Relaxed structures from a DFT study of the reaction N (adatom) + Si (top layer) → N (top layer) + Si (adatom) (incorporation of an adatom) on clean Si(001)-2×1

They can include metastable forms and reference structures, such as a clean host or a free molecule. Learned potentials proposed many of the starting structures, and made any amorphous part.

A slab (H32NSi112, net moment 1 μB), relaxed in r2SCAN+rVV10 with the first 64 atoms held:
145
Lattice="15.3748 0 0 0 15.3748 0 0 0 22.5" pbc="T T F"
H 1.922 0.789 6
H 5.766 0.789 6
H 9.609 0.789 6
H 13.453 0.789 6
H 1.922 3.055 6
H 5.766 3.055 6
H 9.609 3.055 6
H 13.453 3.055 6
H 1.922 4.633 6
H 5.766 4.633 6
H 9.609 4.633 6
H 13.453 4.633 6
H 1.922 6.899 6
H 5.766 6.899 6
H 9.609 6.899 6
H 13.453 6.899 6
H 1.922 8.476 6
H 5.766 8.476 6
H 9.609 8.476 6
H 13.453 8.476 6
H 1.922 10.742 6
H 5.766 10.742 6
H 9.609 10.742 6
H 13.453 10.742 6
H 1.922 12.32 6
H 5.766 12.32 6
H 9.609 12.32 6
H 13.453 12.32 6
H 1.922 14.586 6
H 5.766 14.586 6
H 9.609 14.586 6
H 13.453 14.586 6
Si 1.922 1.922 6.968
Si 5.766 1.922 6.968
Si 9.609 1.922 6.968
Si 13.453 1.922 6.968
Si 1.922 5.766 6.968
Si 5.766 5.766 6.968
Si 9.609 5.766 6.968
Si 13.453 5.766 6.968
Si 1.922 9.609 6.968
Si 5.766 9.609 6.968
Si 9.609 9.609 6.968
Si 13.453 9.609 6.968
Si 1.922 13.453 6.968
Si 5.766 13.453 6.968
Si 9.609 13.453 6.968
Si 13.453 13.453 6.968
Si 0 1.922 8.327
Si 3.844 1.922 8.327
Si 7.687 1.922 8.327
Si 11.531 1.922 8.327
Si 0 5.766 8.327
Si 3.844 5.766 8.327
Si 7.687 5.766 8.327
Si 11.531 5.766 8.327
Si 0 9.609 8.327
Si 3.844 9.609 8.327
Si 7.687 9.609 8.327
Si 11.531 9.609 8.327
Si 0 13.453 8.327
Si 3.844 13.453 8.327
Si 7.687 13.453 8.327
Si 11.531 13.453 8.327
Si 3.908 0 9.682
Si 7.671 0 9.685
Si 11.586 0 9.689
Si 15.356 0 9.688
Si 3.86 3.839 9.676
Si 7.642 3.85 9.693
Si 11.541 3.849 9.693
Si 15.322 3.838 9.669
Si 3.902 7.687 9.674
Si 7.67 7.687 9.685
Si 11.577 7.687 9.691
Si 15.359 7.688 9.679
Si 3.859 11.536 9.676
Si 7.642 11.525 9.693
Si 11.54 11.526 9.693
Si 15.322 11.537 9.669
Si 1.954 -0.001 10.941
Si 1.895 3.837 10.934
Si 1.95 7.688 10.935
Si 1.895 11.537 10.935
Si 9.631 0 10.955
Si 9.588 3.868 10.991
Si 9.624 7.687 10.973
Si 9.588 11.507 10.992
Si 5.793 0 11.14
Si 13.477 -0.001 11.145
Si 5.734 3.826 11.122
Si 13.441 3.819 11.113
Si 5.785 7.686 11.126
Si 13.479 7.688 11.128
Si 5.733 11.548 11.121
Si 13.441 11.555 11.114
Si 1.922 1.921 12.268
Si 9.608 1.922 12.287
Si 1.926 5.762 12.252
Si 9.588 5.801 12.343
Si 1.928 9.613 12.254
Si 9.587 9.574 12.342
Si 1.924 13.453 12.269
Si 9.608 13.453 12.288
Si 5.74 5.748 12.506
Si 13.514 5.74 12.494
Si 5.74 9.625 12.504
Si 13.513 9.635 12.495
Si 5.769 13.457 12.55
Si 5.771 1.917 12.55
Si 13.451 1.922 12.553
Si 13.451 13.453 12.555
Si 3.742 1.812 13.799
Si 11.424 1.807 13.806
Si 0.106 2.028 13.801
Si 7.792 2.023 13.814
Si 0.128 5.645 13.796
Si 7.717 5.621 13.809
Si 11.528 5.702 13.77
Si 3.735 5.863 13.78
Si 3.737 9.512 13.783
Si 0.128 9.728 13.795
Si 11.527 9.674 13.77
Si 7.715 9.752 13.808
Si 0.108 13.345 13.801
Si 7.79 13.353 13.813
Si 3.742 13.562 13.801
Si 11.423 13.568 13.807
Si 0.992 -0.001 14.534
Si 8.667 0 14.544
Si 2.854 3.837 14.531
Si 0.997 7.686 14.517
Si 2.855 11.537 14.534
Si 10.52 3.792 14.585
Si 10.514 11.584 14.583
Si 8.203 7.687 14.766
Si 11.002 7.688 14.88
Si 3.221 7.687 15.231
Si 3.215 0.001 15.257
Si 10.892 0.001 15.256
Si 0.631 3.838 15.267
Si 8.286 3.837 15.29
Si 0.631 11.535 15.267
Si 8.279 11.537 15.287
N 9.57 7.688 15.683

A slab (H32NSi112, net moment 1 μB), relaxed in r2SCAN+rVV10 with the first 64 atoms held:
145
Lattice="15.3748 0 0 0 15.3748 0 0 0 22.5" pbc="T T F"
H 1.922 0.789 6
H 5.766 0.789 6
H 9.609 0.789 6
H 13.453 0.789 6
H 1.922 3.055 6
H 5.766 3.055 6
H 9.609 3.055 6
H 13.453 3.055 6
H 1.922 4.633 6
H 5.766 4.633 6
H 9.609 4.633 6
H 13.453 4.633 6
H 1.922 6.899 6
H 5.766 6.899 6
H 9.609 6.899 6
H 13.453 6.899 6
H 1.922 8.476 6
H 5.766 8.476 6
H 9.609 8.476 6
H 13.453 8.476 6
H 1.922 10.742 6
H 5.766 10.742 6
H 9.609 10.742 6
H 13.453 10.742 6
H 1.922 12.32 6
H 5.766 12.32 6
H 9.609 12.32 6
H 13.453 12.32 6
H 1.922 14.586 6
H 5.766 14.586 6
H 9.609 14.586 6
H 13.453 14.586 6
Si 1.922 1.922 6.968
Si 5.766 1.922 6.968
Si 9.609 1.922 6.968
Si 13.453 1.922 6.968
Si 1.922 5.766 6.968
Si 5.766 5.766 6.968
Si 9.609 5.766 6.968
Si 13.453 5.766 6.968
Si 1.922 9.609 6.968
Si 5.766 9.609 6.968
Si 9.609 9.609 6.968
Si 13.453 9.609 6.968
Si 1.922 13.453 6.968
Si 5.766 13.453 6.968
Si 9.609 13.453 6.968
Si 13.453 13.453 6.968
Si 0 1.922 8.327
Si 3.844 1.922 8.327
Si 7.687 1.922 8.327
Si 11.531 1.922 8.327
Si 0 5.766 8.327
Si 3.844 5.766 8.327
Si 7.687 5.766 8.327
Si 11.531 5.766 8.327
Si 0 9.609 8.327
Si 3.844 9.609 8.327
Si 7.687 9.609 8.327
Si 11.531 9.609 8.327
Si 0 13.453 8.327
Si 3.844 13.453 8.327
Si 7.687 13.453 8.327
Si 11.531 13.453 8.327
Si 3.896 0.006 9.67
Si 15.358 0.005 9.676
Si 3.861 3.844 9.689
Si 7.63 3.844 9.688
Si 11.547 3.844 9.685
Si 15.309 3.844 9.681
Si 3.896 7.681 9.67
Si 7.678 7.693 9.693
Si 11.576 7.693 9.693
Si 15.358 7.682 9.676
Si 3.86 11.531 9.679
Si 7.641 11.531 9.692
Si 11.548 11.531 9.686
Si 15.318 11.531 9.675
Si 7.677 15.369 9.693
Si 11.577 15.369 9.692
Si 1.949 0.005 10.935
Si 1.888 3.843 10.942
Si 1.948 7.681 10.934
Si 1.894 11.531 10.938
Si 9.585 3.843 10.952
Si 9.631 7.712 10.992
Si 9.593 11.531 10.974
Si 9.631 15.349 10.989
Si 5.777 0.023 11.113
Si 13.484 0.017 11.122
Si 5.739 3.844 11.145
Si 13.424 3.844 11.14
Si 5.777 7.664 11.114
Si 13.484 7.672 11.122
Si 5.739 11.531 11.129
Si 13.433 11.532 11.126
Si 1.917 1.921 12.269
Si 9.608 1.921 12.285
Si 1.918 5.765 12.269
Si 9.606 5.764 12.286
Si 1.917 9.604 12.253
Si 9.631 9.643 12.343
Si 9.631 13.419 12.342
Si 1.918 13.456 12.254
Si 13.446 1.926 12.548
Si 13.447 5.762 12.549
Si 5.705 9.583 12.496
Si 13.478 9.594 12.505
Si 5.705 13.479 12.496
Si 13.478 13.47 12.506
Si 5.764 1.922 12.552
Si 5.764 5.766 12.553
Si 3.735 1.815 13.801
Si 11.426 1.823 13.81
Si 0.098 2.029 13.802
Si 7.792 2.037 13.806
Si 0.098 5.66 13.802
Si 7.792 5.651 13.806
Si 3.735 5.875 13.801
Si 11.426 5.864 13.81
Si 3.715 9.489 13.795
Si 7.692 9.548 13.771
Si 11.502 9.469 13.81
Si 0.109 9.709 13.782
Si 0.109 13.355 13.782
Si 7.693 13.514 13.77
Si 3.716 13.577 13.797
Si 11.501 13.595 13.809
Si 0.99 0.006 14.533
Si 2.845 3.845 14.529
Si 10.539 3.844 14.536
Si 0.991 7.684 14.532
Si 2.852 11.533 14.518
Si 8.7 0.051 14.578
Si 8.696 7.637 14.584
Si 11.013 11.532 14.772
Si 8.197 11.531 14.903
Si 0.629 11.532 15.229
Si 3.216 0.007 15.273
Si 10.933 0.009 15.283
Si 0.624 3.845 15.259
Si 8.317 3.843 15.258
Si 3.215 7.684 15.271
Si 10.934 7.679 15.28
N 9.643 11.532 15.683

A slab (H32NSi112, net moment 1 μB), relaxed in r2SCAN+rVV10 with the first 64 atoms held:
145
Lattice="15.3748 0 0 0 15.3748 0 0 0 22.5" pbc="T T F"
H 1.922 0.789 6
H 5.766 0.789 6
H 9.609 0.789 6
H 13.453 0.789 6
H 1.922 3.055 6
H 5.766 3.055 6
H 9.609 3.055 6
H 13.453 3.055 6
H 1.922 4.633 6
H 5.766 4.633 6
H 9.609 4.633 6
H 13.453 4.633 6
H 1.922 6.899 6
H 5.766 6.899 6
H 9.609 6.899 6
H 13.453 6.899 6
H 1.922 8.476 6
H 5.766 8.476 6
H 9.609 8.476 6
H 13.453 8.476 6
H 1.922 10.742 6
H 5.766 10.742 6
H 9.609 10.742 6
H 13.453 10.742 6
H 1.922 12.32 6
H 5.766 12.32 6
H 9.609 12.32 6
H 13.453 12.32 6
H 1.922 14.586 6
H 5.766 14.586 6
H 9.609 14.586 6
H 13.453 14.586 6
Si 1.922 1.922 6.968
Si 5.766 1.922 6.968
Si 9.609 1.922 6.968
Si 13.453 1.922 6.968
Si 1.922 5.766 6.968
Si 5.766 5.766 6.968
Si 9.609 5.766 6.968
Si 13.453 5.766 6.968
Si 1.922 9.609 6.968
Si 5.766 9.609 6.968
Si 9.609 9.609 6.968
Si 13.453 9.609 6.968
Si 1.922 13.453 6.968
Si 5.766 13.453 6.968
Si 9.609 13.453 6.968
Si 13.453 13.453 6.968
Si 0 1.922 8.327
Si 3.844 1.922 8.327
Si 7.687 1.922 8.327
Si 11.531 1.922 8.327
Si 0 5.766 8.327
Si 3.844 5.766 8.327
Si 7.687 5.766 8.327
Si 11.531 5.766 8.327
Si 0 9.609 8.327
Si 3.844 9.609 8.327
Si 7.687 9.609 8.327
Si 11.531 9.609 8.327
Si 0 13.453 8.327
Si 3.844 13.453 8.327
Si 7.687 13.453 8.327
Si 11.531 13.453 8.327
Si 7.642 0.006 9.692
Si 11.541 0.005 9.693
Si 3.902 3.844 9.673
Si 7.671 3.844 9.685
Si 11.577 3.844 9.692
Si 15.358 3.844 9.679
Si 3.859 7.692 9.675
Si 7.642 7.681 9.693
Si 11.541 7.682 9.694
Si 15.321 7.693 9.67
Si 3.908 11.531 9.681
Si 7.671 11.531 9.684
Si 11.586 11.531 9.689
Si 15.355 11.531 9.689
Si 3.859 15.37 9.676
Si 15.321 15.369 9.67
Si 1.951 3.845 10.935
Si 1.894 7.694 10.935
Si 1.954 11.532 10.94
Si 1.894 15.369 10.935
Si 9.588 0.024 10.99
Si 9.625 3.844 10.975
Si 9.588 7.662 10.991
Si 9.631 11.531 10.954
Si 5.786 3.843 11.125
Si 13.479 3.844 11.129
Si 5.733 7.703 11.12
Si 13.44 7.712 11.116
Si 5.793 11.53 11.139
Si 13.477 11.531 11.146
Si 5.733 15.358 11.12
Si 13.441 15.35 11.115
Si 1.928 1.92 12.253
Si 9.588 1.955 12.343
Si 9.588 5.731 12.344
Si 1.929 5.769 12.254
Si 1.924 9.611 12.268
Si 9.607 9.609 12.287
Si 1.924 13.453 12.268
Si 9.606 13.453 12.286
Si 5.741 1.905 12.504
Si 13.513 1.896 12.497
Si 5.741 5.781 12.504
Si 13.512 5.791 12.497
Si 5.769 9.612 12.547
Si 5.77 13.449 12.546
Si 13.45 9.61 12.557
Si 13.451 13.452 12.556
Si 0.128 1.802 13.796
Si 7.716 1.778 13.809
Si 11.525 1.859 13.772
Si 3.737 2.019 13.781
Si 3.738 5.667 13.782
Si 11.525 5.829 13.773
Si 0.128 5.884 13.796
Si 7.715 5.908 13.809
Si 0.109 9.503 13.802
Si 7.789 9.506 13.812
Si 3.743 9.718 13.798
Si 11.42 9.724 13.808
Si 3.744 13.343 13.799
Si 11.421 13.338 13.808
Si 0.108 13.558 13.803
Si 7.789 13.555 13.812
Si 1 3.843 14.517
Si 2.858 7.693 14.533
Si 1 11.53 14.534
Si 8.657 11.53 14.544
Si 2.858 15.368 14.532
Si 10.512 7.738 14.584
Si 10.512 15.324 14.581
Si 8.202 3.843 14.768
Si 11.004 3.844 14.891
Si 3.225 3.843 15.232
Si 0.635 7.691 15.264
Si 8.276 7.693 15.292
Si 3.224 11.531 15.258
Si 10.882 11.531 15.254
Si 0.634 15.369 15.266
Si 8.278 15.368 15.291
N 9.568 3.845 15.687

A slab (H32NSi112, net moment 1 μB), relaxed in r2SCAN+rVV10 with the first 64 atoms held:
145
Lattice="15.3748 0 0 0 15.3748 0 0 0 22.5" pbc="T T F"
H 1.922 0.789 6
H 5.766 0.789 6
H 9.609 0.789 6
H 13.453 0.789 6
H 1.922 3.055 6
H 5.766 3.055 6
H 9.609 3.055 6
H 13.453 3.055 6
H 1.922 4.633 6
H 5.766 4.633 6
H 9.609 4.633 6
H 13.453 4.633 6
H 1.922 6.899 6
H 5.766 6.899 6
H 9.609 6.899 6
H 13.453 6.899 6
H 1.922 8.476 6
H 5.766 8.476 6
H 9.609 8.476 6
H 13.453 8.476 6
H 1.922 10.742 6
H 5.766 10.742 6
H 9.609 10.742 6
H 13.453 10.742 6
H 1.922 12.32 6
H 5.766 12.32 6
H 9.609 12.32 6
H 13.453 12.32 6
H 1.922 14.586 6
H 5.766 14.586 6
H 9.609 14.586 6
H 13.453 14.586 6
Si 1.922 1.922 6.968
Si 5.766 1.922 6.968
Si 9.609 1.922 6.968
Si 13.453 1.922 6.968
Si 1.922 5.766 6.968
Si 5.766 5.766 6.968
Si 9.609 5.766 6.968
Si 13.453 5.766 6.968
Si 1.922 9.609 6.968
Si 5.766 9.609 6.968
Si 9.609 9.609 6.968
Si 13.453 9.609 6.968
Si 1.922 13.453 6.968
Si 5.766 13.453 6.968
Si 9.609 13.453 6.968
Si 13.453 13.453 6.968
Si 0 1.922 8.327
Si 3.844 1.922 8.327
Si 7.687 1.922 8.327
Si 11.531 1.922 8.327
Si 0 5.766 8.327
Si 3.844 5.766 8.327
Si 7.687 5.766 8.327
Si 11.531 5.766 8.327
Si 0 9.609 8.327
Si 3.844 9.609 8.327
Si 7.687 9.609 8.327
Si 11.531 9.609 8.327
Si 0 13.453 8.327
Si 3.844 13.453 8.327
Si 7.687 13.453 8.327
Si 11.531 13.453 8.327
Si 3.86 0.005 9.676
Si 15.322 0.006 9.669
Si 3.909 3.844 9.682
Si 7.67 3.844 9.686
Si 11.586 3.844 9.688
Si 15.357 3.844 9.687
Si 3.86 7.683 9.676
Si 7.641 7.693 9.693
Si 11.54 7.693 9.693
Si 15.322 7.682 9.669
Si 3.902 11.531 9.674
Si 7.67 11.531 9.686
Si 11.577 11.531 9.692
Si 15.359 11.531 9.679
Si 7.641 15.369 9.693
Si 11.54 15.369 9.693
Si 1.895 0.007 10.934
Si 1.954 3.844 10.94
Si 1.895 7.681 10.935
Si 1.951 11.532 10.935
Si 9.631 3.844 10.954
Si 9.587 7.712 10.99
Si 9.624 11.53 10.974
Si 9.587 15.35 10.991
Si 5.733 0.017 11.123
Si 13.441 0.023 11.113
Si 5.793 3.843 11.141
Si 13.478 3.843 11.144
Si 5.734 7.669 11.123
Si 13.441 7.664 11.113
Si 5.785 11.531 11.127
Si 13.479 11.531 11.128
Si 1.922 1.923 12.268
Si 9.609 1.922 12.286
Si 1.922 5.765 12.269
Si 9.609 5.766 12.286
Si 1.927 9.607 12.253
Si 9.588 9.643 12.344
Si 9.587 13.418 12.343
Si 1.927 13.457 12.253
Si 5.741 9.592 12.507
Si 13.513 9.584 12.495
Si 5.74 13.469 12.506
Si 13.513 13.478 12.495
Si 5.769 1.926 12.552
Si 13.452 1.921 12.552
Si 5.77 5.76 12.552
Si 13.452 5.766 12.551
Si 0.106 1.813 13.801
Si 7.792 1.822 13.814
Si 3.739 2.032 13.8
Si 11.425 2.037 13.805
Si 3.741 5.654 13.801
Si 11.426 5.652 13.805
Si 0.106 5.873 13.802
Si 7.792 5.865 13.814
Si 0.128 9.489 13.796
Si 7.717 9.465 13.81
Si 11.527 9.549 13.771
Si 3.735 9.707 13.781
Si 3.736 13.354 13.783
Si 11.526 13.514 13.771
Si 0.127 13.571 13.795
Si 7.716 13.596 13.81
Si 2.854 0.006 14.532
Si 0.986 3.843 14.536
Si 8.675 3.844 14.541
Si 2.854 7.68 14.531
Si 0.996 11.53 14.518
Si 10.52 0.051 14.582
Si 10.52 7.637 14.581
Si 8.205 11.53 14.769
Si 11.011 11.531 14.895
Si 3.221 11.53 15.234
Si 0.631 0.003 15.266
Si 8.286 0.007 15.288
Si 3.21 3.843 15.259
Si 10.9 3.844 15.255
Si 0.631 7.682 15.268
Si 8.286 7.68 15.29
N 9.571 11.531 15.685

A slab (H32NSi112, net moment 1 μB), relaxed in r2SCAN+rVV10 with the first 64 atoms held:
145
Lattice="15.3748 0 0 0 15.3748 0 0 0 22.5" pbc="T T F"
H 1.922 0.789 6
H 5.766 0.789 6
H 9.609 0.789 6
H 13.453 0.789 6
H 1.922 3.055 6
H 5.766 3.055 6
H 9.609 3.055 6
H 13.453 3.055 6
H 1.922 4.633 6
H 5.766 4.633 6
H 9.609 4.633 6
H 13.453 4.633 6
H 1.922 6.899 6
H 5.766 6.899 6
H 9.609 6.899 6
H 13.453 6.899 6
H 1.922 8.476 6
H 5.766 8.476 6
H 9.609 8.476 6
H 13.453 8.476 6
H 1.922 10.742 6
H 5.766 10.742 6
H 9.609 10.742 6
H 13.453 10.742 6
H 1.922 12.32 6
H 5.766 12.32 6
H 9.609 12.32 6
H 13.453 12.32 6
H 1.922 14.586 6
H 5.766 14.586 6
H 9.609 14.586 6
H 13.453 14.586 6
Si 1.922 1.922 6.968
Si 5.766 1.922 6.968
Si 9.609 1.922 6.968
Si 13.453 1.922 6.968
Si 1.922 5.766 6.968
Si 5.766 5.766 6.968
Si 9.609 5.766 6.968
Si 13.453 5.766 6.968
Si 1.922 9.609 6.968
Si 5.766 9.609 6.968
Si 9.609 9.609 6.968
Si 13.453 9.609 6.968
Si 1.922 13.453 6.968
Si 5.766 13.453 6.968
Si 9.609 13.453 6.968
Si 13.453 13.453 6.968
Si 0 1.922 8.327
Si 3.844 1.922 8.327
Si 7.687 1.922 8.327
Si 11.531 1.922 8.327
Si 0 5.766 8.327
Si 3.844 5.766 8.327
Si 7.687 5.766 8.327
Si 11.531 5.766 8.327
Si 0 9.609 8.327
Si 3.844 9.609 8.327
Si 7.687 9.609 8.327
Si 11.531 9.609 8.327
Si 0 13.453 8.327
Si 3.844 13.453 8.327
Si 7.687 13.453 8.327
Si 11.531 13.453 8.327
Si 3.88 3.849 9.701
Si 7.637 3.849 9.697
Si 15.316 3.847 9.678
Si 11.528 3.854 9.702
Si 3.879 7.681 9.654
Si 7.68 7.682 9.687
Si 11.599 7.675 9.675
Si 15.354 7.687 9.68
Si 3.856 11.54 9.671
Si 7.656 11.532 9.687
Si 11.587 11.539 9.658
Si 15.328 11.533 9.672
Si 3.904 15.369 9.687
Si 7.658 15.372 9.692
Si 11.545 15.367 9.713
Si 15.345 15.372 9.687
Si 1.944 -0.001 10.938
Si 1.896 3.846 10.937
Si 1.945 7.689 10.937
Si 9.657 7.674 10.947
Si 1.898 11.534 10.942
Si 9.646 11.545 10.913
Si 9.568 3.88 11.004
Si 9.582 15.332 11.013
Si 13.427 3.857 11.13
Si 5.755 7.676 11.078
Si 13.483 7.697 11.134
Si 13.455 11.533 11.12
Si 5.733 11.557 11.105
Si 13.457 15.358 11.141
Si 5.767 3.858 11.181
Si 5.788 15.351 11.157
Si 9.771 9.622 12.186
Si 1.918 1.924 12.261
Si 9.55 1.928 12.291
Si 1.918 5.768 12.262
Si 1.917 9.609 12.267
Si 9.584 13.391 12.349
Si 1.922 13.456 12.27
Si 9.576 5.791 12.383
Si 5.643 9.606 12.426
Si 13.48 1.923 12.515
Si 13.464 5.778 12.543
Si 13.457 9.622 12.531
Si 5.753 1.904 12.558
Si 5.758 5.827 12.57
Si 5.789 13.418 12.588
Si 13.446 13.436 12.551
Si 7.77 9.593 13.358
Si 11.452 1.908 13.747
Si 3.726 1.809 13.802
Si 7.759 1.822 13.836
Si 0.11 2.028 13.799
Si 0.108 5.663 13.799
Si 3.723 5.892 13.805
Si 11.476 5.961 13.846
Si 3.717 9.498 13.815
Si 11.464 9.644 13.796
Si 0.098 9.719 13.794
Si 0.101 13.334 13.801
Si 11.442 13.277 13.835
Si 3.74 13.56 13.801
Si 7.744 6.045 13.911
Si 7.801 13.276 13.905
Si 2.856 3.849 14.529
Si 0.984 7.695 14.536
Si 2.848 11.537 14.537
Si 10.516 15.289 14.54
Si 0.98 15.365 14.532
Si 10.654 3.928 14.565
Si 8.363 3.917 14.79
Si 8.812 8.036 14.868
Si 8.808 11.223 14.859
N 8.09 9.629 15.154
Si 8.31 15.279 15.16
Si 0.632 3.846 15.254
Si 3.206 7.689 15.283
Si 11.121 7.815 15.268
Si 11.109 11.446 15.309
Si 0.626 11.524 15.262
Si 3.202 15.372 15.26

A slab (H32NSi112, net moment 1 μB), relaxed in r2SCAN+rVV10 with the first 64 atoms held:
145
Lattice="15.3748 0 0 0 15.3748 0 0 0 22.5" pbc="T T F"
H 1.922 0.789 6
H 5.766 0.789 6
H 9.609 0.789 6
H 13.453 0.789 6
H 1.922 3.055 6
H 5.766 3.055 6
H 9.609 3.055 6
H 13.453 3.055 6
H 1.922 4.633 6
H 5.766 4.633 6
H 9.609 4.633 6
H 13.453 4.633 6
H 1.922 6.899 6
H 5.766 6.899 6
H 9.609 6.899 6
H 13.453 6.899 6
H 1.922 8.476 6
H 5.766 8.476 6
H 9.609 8.476 6
H 13.453 8.476 6
H 1.922 10.742 6
H 5.766 10.742 6
H 9.609 10.742 6
H 13.453 10.742 6
H 1.922 12.32 6
H 5.766 12.32 6
H 9.609 12.32 6
H 13.453 12.32 6
H 1.922 14.586 6
H 5.766 14.586 6
H 9.609 14.586 6
H 13.453 14.586 6
Si 1.922 1.922 6.968
Si 5.766 1.922 6.968
Si 9.609 1.922 6.968
Si 13.453 1.922 6.968
Si 1.922 5.766 6.968
Si 5.766 5.766 6.968
Si 9.609 5.766 6.968
Si 13.453 5.766 6.968
Si 1.922 9.609 6.968
Si 5.766 9.609 6.968
Si 9.609 9.609 6.968
Si 13.453 9.609 6.968
Si 1.922 13.453 6.968
Si 5.766 13.453 6.968
Si 9.609 13.453 6.968
Si 13.453 13.453 6.968
Si 0 1.922 8.327
Si 3.844 1.922 8.327
Si 7.687 1.922 8.327
Si 11.531 1.922 8.327
Si 0 5.766 8.327
Si 3.844 5.766 8.327
Si 7.687 5.766 8.327
Si 11.531 5.766 8.327
Si 0 9.609 8.327
Si 3.844 9.609 8.327
Si 7.687 9.609 8.327
Si 11.531 9.609 8.327
Si 0 13.453 8.327
Si 3.844 13.453 8.327
Si 7.687 13.453 8.327
Si 11.531 13.453 8.327
Si 3.871 -0.001 9.686
Si 7.663 0.01 9.71
Si 11.549 0.007 9.697
Si 15.308 0.002 9.692
Si 3.901 3.841 9.675
Si 7.651 3.834 9.668
Si 11.571 3.846 9.685
Si 15.372 3.836 9.666
Si 3.854 7.691 9.677
Si 7.606 7.695 9.662
Si 11.539 7.687 9.679
Si 15.331 7.697 9.658
Si 3.912 11.53 9.683
Si 7.695 11.524 9.704
Si 11.586 11.525 9.697
Si 15.347 11.524 9.701
Si 1.952 3.84 10.94
Si 9.598 3.843 10.935
Si 1.891 7.691 10.938
Si 9.552 7.715 10.911
Si 1.955 11.528 10.94
Si 1.897 15.37 10.937
Si 9.618 0.034 11.016
Si 9.656 11.498 11.002
Si 5.78 3.839 11.128
Si 13.496 3.822 11.095
Si 5.724 7.701 11.123
Si 13.454 7.716 11.087
Si 5.802 11.525 11.142
Si 5.753 15.37 11.143
Si 13.417 0.001 11.165
Si 13.462 11.507 11.173
Si 9.454 5.788 12.184
Si 1.927 1.916 12.263
Si 1.92 5.767 12.26
Si 1.923 9.608 12.271
Si 9.631 9.559 12.339
Si 1.929 13.45 12.267
Si 9.644 13.45 12.295
Si 9.632 1.989 12.358
Si 13.584 5.774 12.418
Si 5.762 1.92 12.544
Si 5.729 5.775 12.504
Si 13.463 1.951 12.566
Si 5.776 9.605 12.553
Si 13.428 9.561 12.592
Si 5.777 13.446 12.552
Si 13.451 13.441 12.57
Si 11.46 5.773 13.353
Si 0.12 1.809 13.803
Si 7.776 1.881 13.82
Si 3.739 2.029 13.799
Si 3.731 5.666 13.788
Si 0.128 5.879 13.817
Si 7.713 5.893 13.771
Si 7.783 9.448 13.834
Si 0.106 9.489 13.806
Si 3.746 9.717 13.801
Si 3.747 13.345 13.803
Si 11.437 13.309 13.843
Si 7.816 13.507 13.795
Si 0.114 13.554 13.802
Si 11.477 2.129 13.906
Si 11.406 9.444 13.905
Si 1.001 3.839 14.533
Si 2.855 7.694 14.536
Si 0.993 11.521 14.535
Si 8.681 11.464 14.547
Si 2.859 15.373 14.536
Si 10.596 0.024 14.587
Si 8.208 3.911 14.892
Si 10.532 4.17 14.851
Si 10.411 7.385 14.862
Si 8.372 0.003 15.129
N 11.153 5.8 15.156
Si 10.887 11.416 15.215
Si 3.223 3.851 15.252
Si 8.104 7.629 15.339
Si 0.633 7.692 15.282
Si 3.217 11.529 15.257
Si 0.634 15.368 15.264
